Relaxed surfaces of Ca2RhSi2 (C2/m)

Miller indices refer to the conventional cell with roughly a = 11.0 Å, b = 4.2 Å, c = 10.3 Å, beta = 119.0°. A slab's termination, or an adsorbate's site, needn't be the most stable one. Unless it was free, the lattice is the bulk crystal's, which may come from another functional.

A (20-1) slab (12 Ca, 6 Rh and 12 Si atoms), relaxed in r2SCAN:
30
Lattice="4.2686 0 0 -2.1343 8.8919 0 0 0 29.4925" pbc="T T F"
Ca 2.134 7.417 7.593
Ca 2.134 3.605 7.854
Si 2.134 0.724 8.145
Si 0 5.629 8.669
Rh 0 1.193 9.049
Rh 0 7.944 9.771
Si 0 3.53 9.97
Ca 2.134 5.564 10.774
Si 2.134 8.513 10.82
Ca 2.134 1.789 11.196
Ca 0 7.508 12.947
Si 0 0.737 13.35
Ca 0 3.718 13.31
Si 2.134 5.764 14.097
Rh 2.134 1.338 14.314
Rh 2.134 8.101 15.178
Si 2.134 3.675 15.396
Si 0 8.702 16.143
Ca 0 5.721 16.182
Ca 0 1.931 16.545
Ca 2.134 7.65 18.296
Si 2.134 0.926 18.673
Ca 2.134 3.875 18.718
Si 0 5.909 19.522
Rh 0 1.495 19.722
Rh 0 8.246 20.444
Si 0 3.81 20.823
Si 2.134 8.715 21.348
Ca 2.134 5.834 21.638
Ca 2.134 2.022 21.899
